Relaxed structures from a DFT study of these cases:
- an O vacancy with added 2 H near the interface of amorphous Al2O3 on amorphous InGaZn4O7
- an O vacancy near the interface of amorphous Al2O3 on amorphous InGaZn4O7

They can include metastable forms and reference structures, such as a clean host or a free molecule. Learned potentials proposed many of the starting structures, and made any amorphous part.

A periodic cell (Al52Ga11H2In11O154Zn44, charge +4), relaxed in r2SCAN:
274
Lattice="11 0 0 0 11 0 0 0 25.5228" pbc="T T T"
O 2.183 0.284 0
Al 3.625 1.313 0.016
Zn 3.566 4.367 0.035
Zn 0.547 1.28 0.174
O 5.518 3.883 0.152
O 8.556 7.716 0.177
Zn 2.279 6.913 0.342
Al 10.685 4.542 0.363
Zn 10.518 7.859 0.4
Zn 5.103 8.62 0.366
Ga 6.667 0.477 0.477
In 7.539 5.799 0.623
O 7.024 9.707 0.574
O 3.223 8.796 0.782
Zn 8.599 2.326 1.364
O 2.985 5.56 1.448
O 6.013 7.176 1.456
O 3.938 1.841 1.682
O 10.398 1.56 1.811
O 7.722 3.997 2.041
O 6.865 1.358 2.083
O 0.877 7.577 2.094
In 7.733 8.438 2.116
In 5.664 3.176 2.197
O 10.828 4.453 2.169
Zn 4.445 6.495 2.365
Zn 1.35 5.679 2.566
O 8.744 6.631 2.619
Zn 2.356 8.877 2.572
Zn 10.62 10.883 2.71
Ga 3.022 0.938 3.002
O 9.494 9.354 2.998
O 1.621 10.665 2.983
Zn 0.315 2.743 3.156
O 4.813 4.838 3.331
Zn 10.439 7.645 3.437
In 8.942 4.799 3.581
O 3.763 7.876 3.622
Zn 6.238 0.546 3.739
O 6.928 9.573 3.673
O 2.126 2.375 3.835
O 4.32 10.913 3.823
O 5.369 2.424 4.255
Zn 5.23 8.926 4.387
O 1.911 5.436 4.472
Ga 8.616 10.031 4.626
O 10.158 3.354 4.716
In 3.395 3.814 4.666
O 10.243 0.171 4.768
Zn 5.731 5.71 4.761
O 0.88 8.399 4.821
Zn 1.038 10.36 4.943
Zn 2.537 7.289 5.026
O 9.887 6.349 5.104
O 7.538 4.961 5.205
O 7.623 0.52 5.31
O 6.302 7.32 5.554
Zn 4.192 0.418 5.693
Zn 9.372 1.639 5.819
In 0.319 4.82 5.752
In 6.452 3.109 5.878
Ga 8.083 6.818 5.888
O 8.785 8.721 5.965
O 4.77 4.504 6.121
O 2.318 0.143 6.199
O 5.081 9.707 6.195
In 10.699 7.95 6.501
O 1.785 3.534 6.607
O 3.147 7.67 6.831
Zn 6.592 10.806 6.818
Zn 1.391 1.629 6.906
O 5.32 1.491 6.991
O 8.073 2.625 7.084
Zn 5.126 8.019 7.098
Zn 2.627 9.541 7.41
O 10.576 1.453 7.515
O 0.45 6.149 7.467
O 8.594 6.835 7.744
O 0.707 9.18 7.759
Zn 4.671 5.106 7.923
Zn 2.169 6.829 8.251
Zn 4.092 1.04 8.473
Zn 6.781 2.114 8.517
Zn 9.604 2.885 8.463
Ga 1.909 3.79 8.461
O 5.557 6.793 8.518
Zn 10.919 10.778 8.477
O 6.801 10.154 8.597
In 8.144 8.645 8.766
O 2.488 2.083 8.865
Zn 7.209 5.717 8.944
Zn 10.169 5.781 8.947
O 3.763 10.176 8.859
O 5.912 3.985 8.956
O 3.033 5.125 8.966
O 0.292 3.93 9.32
O 8.697 4.566 9.354
O 9.444 10.045 9.632
O 8.329 2.032 9.845
O 5.412 1.455 9.905
O 1.124 10.83 10.021
O 2.398 7.428 10.078
O 7.531 7.345 10.321
Zn 5.665 10.459 10.281
Zn 5.558 7.468 10.369
Ga 5.345 3.177 10.544
Ga 8.53 0.386 10.64
In 2.781 9.508 10.6
O 10.37 6.593 10.744
In 1.94 1.542 10.844
Ga 8.334 3.605 10.896
Zn 3.388 5.644 10.917
Zn 0.443 4.349 11.23
O 3.643 3.509 11.256
Ga 0.999 7.179 11.275
O 4.746 8.96 11.266
Zn 10.741 10.048 11.267
O 7.138 10.703 11.526
O 6.684 3.789 11.637
O 9.998 0.807 11.684
Zn 8.804 7.427 11.743
O 4.993 6.235 11.879
O 3.001 0.141 11.978
O 1.129 8.845 11.974
O 9.7 3.937 12.078
O 1.703 5.654 12.129
O 1.032 2.755 12.218
H 3.554 3.603 12.224
O 9.429 9.04 12.631
Zn 6.439 5.328 12.821
Ga 10.231 2.15 12.912
Zn 4.777 7.926 13.001
Zn 7.686 9.787 13.091
O 8.058 6.387 13.415
O 8.362 2.201 13.471
Zn 9.771 5.444 13.469
H 7.896 1.362 13.633
Zn 0.067 8.783 13.633
Al 3.109 0.027 13.694
Al 2.072 5.894 13.945
O 2.98 7.429 13.875
O 0.13 6.857 14.017
Zn 1.822 2.652 14.111
O 6.427 8.457 14.051
O 3.49 1.607 14.23
O 3.017 4.31 14.152
O 0.233 1.429 14.288
Zn 4.758 3.001 14.312
O 4.198 9.821 14.434
O 6.399 4.146 14.452
O 1.622 10.019 14.576
O 7.224 10.816 14.684
O 9.915 4.029 14.771
Al 7.612 7.393 14.91
Ga 8.15 3.354 14.996
Al 2.905 8.725 15.037
Al 5.806 9.899 15.292
Al 0.391 0.177 15.465
O 1.395 5.611 15.658
O 9.156 7.861 15.739
Al 10.975 6.864 15.843
O 9.784 10.472 15.838
O 4.264 5.737 15.99
Al 8.178 0.245 16.088
O 1.62 3.171 16.149
Al 3.048 4.365 16.107
Al 5.889 4.915 16.088
O 6.769 6.486 16.139
O 8.05 1.944 16.166
Al 0.026 4.168 16.231
O 4.737 3.302 16.275
O 5.413 0.23 16.604
O 3.16 8.222 16.649
O 6.345 8.921 16.681
O 7.596 4.263 16.804
O 0.463 8.334 16.794
O 10.198 5.701 16.872
Al 9.814 9.047 16.907
O 0.969 0.543 16.991
Al 4.997 1.825 17.263
O 10.128 3.163 17.338
Al 1.693 1.986 17.504
Al 3.577 6.465 17.505
Al 8.675 5.415 17.666
Al 8.15 2.727 17.778
Al 6.426 7.481 17.789
O 7.818 10.831 17.782
O 3.368 1.541 17.93
O 2.997 4.737 17.873
Al 1.908 8.602 17.899
Al 6.119 10.232 18.012
O 6.339 2.484 18.316
O 5.102 6.439 18.421
O 7.772 6.603 18.579
O 9.621 9.36 18.63
O 2.413 7.128 18.652
O 2.282 10.027 18.816
O 9.043 1.798 19.025
O 1.24 2.874 18.951
Al 10.377 3.06 19.135
O 5.885 8.788 19.058
O 8.986 4.401 19.152
Al 9.032 0.056 19.253
O 5.168 0.206 19.313
Al 3.38 0.349 19.259
Al 2.543 4.154 19.479
Al 5.783 3.12 19.846
Al 10.042 8.415 20.049
O 3.982 3.104 20.105
O 1.134 5.227 20.068
Al 5.199 5.935 20.126
O 0.772 8.367 20.072
O 6.46 4.715 20.167
Al 8.145 5.577 20.235
O 10.733 0.184 20.288
Al 2.029 6.9 20.36
Al 1.236 10.097 20.43
O 9.383 6.896 20.463
O 7.795 10.781 20.544
O 3.564 5.566 20.626
Al 5.01 8.643 20.594
O 2.494 0.384 20.801
Al 6.154 0.346 20.903
O 10.607 2.997 20.95
O 3.287 8.313 20.988
O 5.913 2.059 21.23
O 5.854 7.176 21.2
Al 0.621 4.331 21.466
O 9.54 9.115 21.614
O 5.275 9.998 21.645
Al 10.772 1.385 21.674
Al 4.206 2.618 21.883
O 2.238 3.707 22.07
O 8.382 5.529 22.075
O 1.821 6.586 22.15
Al 9.048 7.27 22.197
Al 8.442 10.434 22.215
O 0.994 9.988 22.361
O 9.249 1.095 22.501
Al 3.301 5.315 22.537
Al 2.368 0.275 22.596
O 3.958 1.125 22.811
O 4.72 4.079 22.813
Al 2.962 8.053 22.762
O 6.86 0.274 22.974
O 1.076 1.563 22.957
O 10.81 4.757 22.994
O 7.643 7.92 22.998
Al 5.977 7.214 23.092
O 4.208 6.817 23.163
O 10.443 7.454 23.302
O 7.566 3.353 23.395
Al 8.977 4.539 23.365
Al 10.651 9.268 23.388
Al 5.075 10.543 23.388
Al 7.91 1.629 23.521
O 3.273 9.811 23.508
Al 0.821 6.314 23.679
Al 1.646 3.223 23.797
O 9 9.909 23.881
Al 6.052 4.196 23.98
O 2.284 5.068 24.106
O 5.769 8.849 24.091
O 6.528 5.865 24.208
O 1.929 7.836 24.234
Al 7.72 8.866 24.545
O 3.035 2.714 24.758
Al 2.131 9.538 25.023
O 5.063 0.38 25.085
O 0.407 3.125 25.135
O 0.305 9.514 25.11
O 8.04 1.444 25.249
O 9.075 4.691 25.15
O 0.351 6.106 25.453

A periodic cell (Al52Ga11H2In11O154Zn44, charge +4), relaxed in r2SCAN:
274
Lattice="11 0 0 0 11 0 0 0 25.5228" pbc="T T T"
O 2.159 0.278 0.046
Zn 3.551 4.373 0.034
Al 3.59 1.314 0.087
Zn 0.519 1.271 0.179
O 5.511 3.888 0.173
O 8.533 7.701 0.186
Al 10.673 4.535 0.364
Zn 2.242 6.928 0.378
Zn 10.498 7.86 0.353
Zn 5.094 8.62 0.377
Ga 6.653 0.479 0.49
In 7.509 5.78 0.618
O 7.012 9.71 0.583
O 3.222 8.804 0.798
Zn 8.585 2.333 1.389
O 2.977 5.555 1.455
O 6.012 7.162 1.467
O 10.388 1.56 1.834
O 3.851 1.867 1.763
O 0.902 7.567 2.046
O 6.829 1.372 2.099
O 7.713 4.007 2.07
In 7.73 8.431 2.117
In 5.638 3.178 2.224
O 10.828 4.447 2.176
Zn 4.435 6.491 2.368
Zn 1.348 5.675 2.584
Zn 2.354 8.87 2.595
O 8.774 6.653 2.68
Zn 10.651 10.89 2.76
O 9.485 9.374 2.979
Ga 2.987 0.904 3.093
O 1.61 10.628 3.062
Zn 0.303 2.745 3.158
O 4.794 4.835 3.348
Zn 10.44 7.653 3.372
In 8.944 4.799 3.616
O 3.759 7.855 3.642
Zn 6.227 0.533 3.746
O 6.915 9.559 3.669
O 4.336 10.897 3.842
O 2.058 2.309 4.02
O 5.315 2.43 4.305
Zn 5.221 8.918 4.402
O 1.913 5.391 4.485
Ga 8.6 10.013 4.614
O 10.183 3.338 4.746
In 3.412 3.799 4.694
O 0.84 8.264 4.747
O 10.235 0.152 4.787
Zn 5.699 5.71 4.784
Zn 2.537 7.254 5.043
Zn 0.971 10.207 5.09
O 7.5 4.941 5.211
O 9.859 6.252 5.175
O 7.604 0.507 5.307
O 6.273 7.308 5.581
Zn 4.22 0.427 5.726
Zn 9.321 1.637 5.785
In 0.345 4.809 5.805
In 6.409 3.117 5.932
Ga 8.051 6.797 5.892
O 8.76 8.683 5.922
O 2.351 0.184 6.143
O 4.751 4.523 6.173
O 5.091 9.697 6.207
Zn 1.288 1.724 6.321
In 10.66 7.869 6.467
O 1.848 3.549 6.678
Zn 6.575 10.809 6.833
O 3.117 7.673 6.853
O 5.301 1.495 7.061
O 8.067 2.607 7.079
Zn 5.096 8.017 7.125
O 0.633 9.44 7.283
O 10.656 1.565 7.392
Zn 2.598 9.58 7.412
O 0.509 6.18 7.5
O 8.611 6.859 7.737
Zn 4.671 5.063 8.004
Zn 2.288 6.707 8.286
Zn 10.912 10.868 8.31
Zn 9.642 2.936 8.38
Zn 6.831 2.06 8.53
Ga 1.956 3.63 8.548
O 5.556 6.783 8.542
Zn 4.074 1.035 8.591
O 6.824 10.188 8.619
In 8.145 8.663 8.731
O 3.786 10.142 8.811
Zn 7.233 5.732 8.948
O 5.975 3.966 8.963
Zn 10.242 5.799 8.964
O 3.057 5.014 9.107
O 2.608 2.098 9.268
O 0.311 3.905 9.329
O 8.758 4.605 9.29
O 9.478 10.087 9.532
O 8.45 2.064 9.823
O 1.112 10.568 9.834
O 5.519 1.44 9.947
O 2.489 7.428 10.065
O 7.572 7.38 10.313
Zn 5.588 7.501 10.374
Zn 5.825 10.507 10.372
Ga 8.709 0.442 10.629
Ga 5.493 3.158 10.582
In 2.885 9.492 10.586
O 10.434 6.663 10.72
Ga 8.473 3.655 10.845
In 1.494 1.288 10.87
Zn 3.492 5.527 11.086
Zn 10.734 9.834 11.112
Zn 0.563 4.345 11.218
Ga 1.099 7.164 11.256
O 4.856 9.04 11.288
O 10.297 0.887 11.555
O 6.853 3.884 11.587
O 7.334 10.805 11.57
O 4.121 3.617 11.746
Zn 8.85 7.434 11.737
H 3.336 3.048 11.754
O 5.072 6.318 11.908
O 2.869 0.12 11.967
O 1.197 8.825 11.963
O 9.813 3.96 12.063
O 1.184 2.797 12.225
O 1.757 5.659 12.152
O 9.506 9.078 12.586
Zn 6.519 5.374 12.794
Ga 10.295 2.207 12.927
Zn 4.801 7.966 13.031
Zn 7.756 9.789 13.117
O 8.426 2.186 13.416
O 8.129 6.434 13.412
Zn 9.82 5.458 13.48
H 7.943 1.352 13.553
Zn 0.15 8.81 13.613
Al 3.102 0.052 13.675
O 2.991 7.449 13.897
Al 2.045 5.936 14.004
O 0.161 6.88 14.023
O 6.468 8.479 14.048
Zn 1.857 2.671 14.148
Zn 4.646 3.189 14.069
O 3.511 1.623 14.204
O 2.963 4.375 14.239
O 0.271 1.425 14.266
O 6.435 4.187 14.401
O 4.208 9.837 14.409
O 1.626 10.026 14.591
O 9.932 4.011 14.748
O 7.242 10.826 14.681
Al 7.636 7.411 14.919
Ga 8.145 3.358 14.952
Al 2.921 8.751 15.052
Al 5.814 9.924 15.286
Al 0.401 0.192 15.47
O 1.358 5.66 15.72
O 9.169 7.908 15.734
O 9.791 10.505 15.845
Al 10.954 6.901 15.86
Al 5.897 4.916 16.044
O 4.282 5.763 16.014
Al 8.183 0.267 16.086
O 8.062 1.964 16.137
Al 3.084 4.361 16.13
O 6.795 6.493 16.14
O 1.616 3.198 16.167
O 4.738 3.318 16.172
Al 0.025 4.205 16.238
O 5.41 0.242 16.588
O 3.162 8.248 16.666
O 6.321 8.932 16.68
O 7.577 4.263 16.785
O 10.134 5.722 16.838
O 0.454 8.361 16.815
Al 9.815 9.085 16.919
O 0.97 0.564 16.996
Al 4.983 1.86 17.177
O 10.134 3.183 17.336
Al 1.686 2.011 17.51
Al 3.574 6.477 17.517
Al 8.628 5.433 17.651
Al 8.139 2.742 17.757
Al 6.413 7.502 17.798
O 7.81 10.848 17.775
O 3.373 1.568 17.906
O 3.026 4.733 17.894
Al 1.903 8.615 17.91
Al 6.107 10.253 18.007
O 6.312 2.494 18.275
O 5.084 6.485 18.447
O 7.75 6.616 18.59
O 9.604 9.38 18.642
O 2.394 7.129 18.653
O 2.279 10.047 18.817
O 9.025 1.815 19.012
O 1.233 2.883 18.966
Al 10.363 3.077 19.132
O 8.966 4.415 19.136
O 5.901 8.814 19.069
Al 3.375 0.381 19.248
Al 9.019 0.075 19.259
O 5.155 0.21 19.317
Al 2.538 4.159 19.495
Al 5.767 3.115 19.818
O 3.97 3.096 20.113
O 1.122 5.236 20.074
Al 5.188 5.94 20.134
O 0.764 8.384 20.069
Al 10.031 8.428 20.056
O 6.441 4.712 20.156
Al 8.129 5.585 20.23
O 10.72 0.2 20.291
Al 2.017 6.908 20.364
Al 1.23 10.116 20.424
O 9.37 6.908 20.469
O 3.554 5.563 20.635
Al 5.009 8.652 20.596
O 7.788 10.798 20.556
O 2.487 0.403 20.795
Al 6.139 0.347 20.895
O 10.584 3.007 20.952
O 3.284 8.315 20.992
O 5.918 2.064 21.214
O 5.847 7.18 21.206
Al 0.603 4.337 21.47
O 9.531 9.127 21.625
Al 10.762 1.396 21.679
O 5.277 10 21.659
Al 4.223 2.611 21.878
O 2.216 3.714 22.074
O 8.366 5.53 22.072
O 1.811 6.594 22.156
Al 9.036 7.27 22.203
Al 8.428 10.445 22.227
O 0.992 9.993 22.35
O 9.245 1.1 22.52
Al 3.287 5.312 22.54
Al 2.367 0.279 22.589
O 3.962 1.123 22.804
O 4.706 4.07 22.823
Al 2.953 8.055 22.77
O 6.849 0.283 23.004
O 1.073 1.562 22.961
O 10.789 4.769 22.996
O 7.633 7.916 23.008
Al 5.964 7.215 23.095
O 4.198 6.814 23.166
O 10.434 7.46 23.308
O 7.552 3.352 23.407
Al 8.961 4.542 23.367
Al 10.64 9.277 23.373
Al 5.062 10.56 23.402
Al 7.907 1.632 23.544
O 3.26 9.82 23.52
Al 0.813 6.313 23.684
Al 1.646 3.213 23.803
O 8.986 9.908 23.89
Al 6.036 4.189 23.988
O 2.273 5.06 24.11
O 5.757 8.852 24.102
O 6.51 5.859 24.208
O 1.926 7.833 24.248
Al 7.704 8.867 24.551
O 3.028 2.702 24.781
Al 2.123 9.54 25.036
O 5.033 0.397 25.122
O 0.393 3.117 25.135
O 0.295 9.521 25.095
O 9.058 4.683 25.159
O 8.032 1.449 25.275
O 0.329 6.098 25.447

A periodic cell (Al52Ga11H2In11O154Zn44, charge +2), relaxed in r2SCAN:
274
Lattice="11 0 0 0 11 0 0 0 25.5228" pbc="T T T"
Al 3.639 1.34 0.052
Zn 3.596 4.394 0.064
Zn 0.561 1.312 0.202
O 5.55 3.92 0.173
O 8.561 7.741 0.163
Al 10.688 4.569 0.358
Zn 2.257 6.959 0.362
Zn 10.515 7.895 0.423
Zn 5.097 8.628 0.372
Ga 6.644 0.489 0.52
O 7.005 9.717 0.575
In 7.553 5.804 0.666
O 3.216 8.833 0.775
Zn 8.606 2.303 1.398
O 2.992 5.602 1.437
O 6.007 7.193 1.429
O 3.969 1.859 1.707
O 10.41 1.551 1.813
O 6.873 1.358 2.12
O 7.753 3.976 2.054
O 10.845 4.466 2.149
O 0.87 7.603 2.068
In 7.733 8.444 2.126
In 5.703 3.191 2.281
Zn 4.456 6.522 2.387
Zn 1.353 5.692 2.563
O 8.688 6.589 2.56
Zn 2.355 8.898 2.596
Zn 10.651 10.889 2.767
Ga 3.045 0.956 3.045
O 9.519 9.336 2.982
O 1.648 10.686 3
Zn 0.314 2.762 3.163
O 4.839 4.864 3.31
Zn 10.468 7.65 3.477
In 8.924 4.799 3.626
O 3.784 7.925 3.608
O 6.949 9.594 3.658
O 2.144 2.421 3.803
O 4.379 10.986 3.848
Zn 6.295 0.643 3.863
O 5.493 2.519 4.386
O 1.931 5.47 4.434
Zn 5.249 8.985 4.414
Ga 8.626 10.004 4.636
O 10.167 3.357 4.703
In 3.406 3.838 4.675
O 10.258 0.157 4.779
Zn 5.738 5.717 4.796
O 0.909 8.394 4.807
O 9.921 6.338 5.033
Zn 2.584 7.302 5.037
Zn 1.049 10.35 5.027
O 7.556 4.986 5.27
O 7.66 0.46 5.358
O 6.337 7.363 5.516
Zn 4.245 0.496 5.732
In 0.352 4.822 5.716
Zn 9.372 1.583 5.908
Ga 8.105 6.826 5.888
O 8.858 8.668 5.922
O 4.637 4.671 6.093
O 2.374 0.183 6.158
In 6.423 3.235 6.209
O 5.097 9.757 6.214
In 10.76 7.963 6.536
O 1.806 3.57 6.6
O 3.208 7.744 6.806
Zn 6.617 10.883 6.919
O 5.322 1.494 7.038
Zn 1.469 1.637 6.953
Zn 5.22 8.072 7.111
O 8.13 2.439 7.213
O 0.537 6.154 7.394
Zn 2.762 9.621 7.423
O 10.65 1.472 7.546
O 0.778 9.342 7.628
O 8.645 6.778 7.724
Zn 4.662 5.156 7.965
O 6.214 4.064 8.242
Zn 2.279 6.814 8.197
Zn 9.642 2.839 8.544
Ga 1.97 3.819 8.462
O 5.581 6.824 8.507
Zn 10.959 10.817 8.52
Zn 4.235 1.262 8.616
O 6.781 9.921 8.556
O 2.481 2.065 8.752
Zn 6.908 2.391 8.91
Zn 7.274 5.6 8.884
Zn 10.224 5.682 8.861
In 8.185 8.496 8.888
O 3.813 10.36 8.928
O 3.069 5.142 9.057
O 0.388 3.954 9.384
O 8.786 4.462 9.427
O 9.435 10.024 9.615
O 2.481 7.664 9.882
O 5.584 1.464 10.076
O 8.556 2.006 10.11
Zn 5.649 10.35 10.143
O 1.071 10.933 10.142
O 10.532 7.045 10.213
O 7.491 7.175 10.373
Zn 5.447 7.336 10.354
In 2.79 9.614 10.607
Ga 8.497 0.278 10.715
In 2.04 1.677 10.825
Ga 1.157 7.18 11.02
Zn 3.482 5.072 11.15
O 3.517 3.156 11.211
Ga 8.393 3.656 11.162
Zn 10.737 9.751 11.151
Zn 0.352 4.398 11.297
O 4.732 8.915 11.256
O 6.585 3.949 11.358
Zn 9.011 6.888 11.522
O 7.07 10.524 11.507
Ga 5.264 2.515 11.615
O 9.594 4.948 11.927
O 4.903 6.17 11.927
O 1.175 8.744 12.006
O 2.974 0.198 12.051
O 9.766 0.159 12.071
O 0.645 2.639 12.136
O 1.69 5.711 12.06
O 9.411 8.496 12.618
Zn 6.455 5.33 12.749
Zn 7.697 9.317 12.789
Ga 10.17 1.704 12.854
O 8.527 2.552 12.879
Zn 4.73 7.894 12.936
O 7.91 6.333 13.621
Zn 0.047 8.556 13.61
Al 2.868 10.873 13.713
Zn 9.717 5.649 13.761
Al 2.054 5.979 13.943
O 3.046 7.442 13.89
H 7.005 0.559 13.998
Zn 1.499 2.789 13.999
Zn 5.059 2.785 13.989
O 6.366 8.49 14.079
O 2.639 4.327 14.18
O 0.322 6.691 14.319
O 0.002 1.429 14.431
O 6.54 4.129 14.508
O 4.108 9.847 14.46
O 2.664 1.314 14.613
Ga 8.196 3.248 14.57
O 1.489 9.854 14.612
O 7.191 10.812 14.591
O 9.877 4.012 14.773
Al 7.589 7.452 14.967
Al 2.893 8.674 15.097
H 3.35 1.763 15.182
Al 5.723 9.838 15.279
Al 0.381 0.125 15.501
O 4.295 2.793 15.798
O 9.098 7.843 15.822
O 7.972 1.969 15.893
O 9.748 10.418 15.853
Al 8.211 0.263 16.039
Al 3.033 4.26 16.022
O 4.459 5.413 16.02
O 2.008 6.001 16.005
Al 6.154 4.984 16.058
O 1.412 3.257 16.227
O 6.735 6.606 16.207
Al 0.405 6.72 16.152
Al 10.753 3.89 16.287
O 5.331 0.177 16.558
O 3.266 8.305 16.717
O 6.499 9.026 16.669
O 10.348 5.552 16.904
O 0.484 8.316 16.946
Al 9.813 8.986 16.927
O 7.605 4.316 16.97
O 0.85 0.544 17.057
Al 4.822 1.768 17.135
O 9.886 2.952 17.407
Al 3.506 6.318 17.385
Al 1.58 2 17.541
Al 8.014 2.629 17.627
O 7.776 0.081 17.748
Al 8.753 5.442 17.739
Al 6.418 7.525 17.797
O 3.26 1.538 17.941
O 3.115 4.54 17.874
Al 1.987 8.593 17.98
Al 6.125 10.304 17.995
O 6.137 2.532 18.099
O 5.033 6.526 18.391
O 7.785 6.645 18.583
O 2.392 7.033 18.614
O 9.518 9.437 18.622
O 2.324 10.048 18.848
O 1.097 2.901 18.965
O 5.901 8.852 19.027
O 8.749 1.934 19.186
Al 10.21 3.075 19.232
Al 8.977 0.16 19.273
O 5.166 0.256 19.302
Al 3.38 0.394 19.291
O 9.174 4.588 19.259
Al 2.51 4.114 19.47
Al 5.733 3.116 19.725
O 0.763 8.423 20.01
Al 10.02 8.511 20.043
O 3.942 3.062 20.113
O 6.45 4.707 20.065
O 1.147 5.228 20.079
Al 5.185 5.941 20.058
O 10.694 0.264 20.244
Al 8.134 5.657 20.244
Al 2.055 6.872 20.343
Al 1.213 10.153 20.411
O 9.34 7.011 20.477
O 7.771 10.757 20.547
O 3.576 5.553 20.625
Al 5.023 8.645 20.562
O 2.458 0.444 20.801
Al 6.151 0.368 20.918
O 10.566 3.003 21.022
O 3.298 8.304 20.952
O 5.944 2.1 21.148
O 5.873 7.17 21.15
Al 0.604 4.344 21.475
O 9.575 9.195 21.635
O 5.265 10.001 21.625
Al 10.775 1.39 21.716
Al 4.274 2.631 21.868
O 2.218 3.737 22.079
O 8.367 5.585 22.073
O 1.826 6.619 22.137
Al 9.052 7.321 22.206
Al 8.418 10.449 22.23
O 0.965 10.062 22.329
O 9.241 1.097 22.518
Al 3.307 5.319 22.529
Al 2.373 0.313 22.595
Al 2.971 8.061 22.741
O 3.989 1.138 22.771
O 4.739 4.089 22.813
O 6.835 0.318 22.939
O 1.09 1.59 22.979
O 10.792 4.825 22.982
O 7.634 7.99 22.966
O 4.224 6.831 23.128
Al 5.987 7.23 23.07
O 10.45 7.501 23.292
O 7.57 3.378 23.388
Al 8.967 4.584 23.361
Al 10.638 9.316 23.382
Al 5.067 10.555 23.383
Al 7.903 1.653 23.535
O 3.26 9.837 23.477
Al 0.824 6.348 23.674
Al 1.68 3.251 23.812
O 8.978 9.94 23.898
Al 6.063 4.228 24
O 2.3 5.093 24.103
O 5.754 8.869 24.08
O 6.551 5.898 24.193
O 1.945 7.86 24.22
Al 7.709 8.886 24.559
O 3.074 2.739 24.764
Al 2.134 9.566 25.016
O 5.059 0.4 25.078
O 0.424 3.155 25.126
O 9.077 4.717 25.142
O 0.312 9.546 25.086
O 8.005 1.458 25.259
O 0.347 6.137 25.435
O 2.194 0.317 25.503
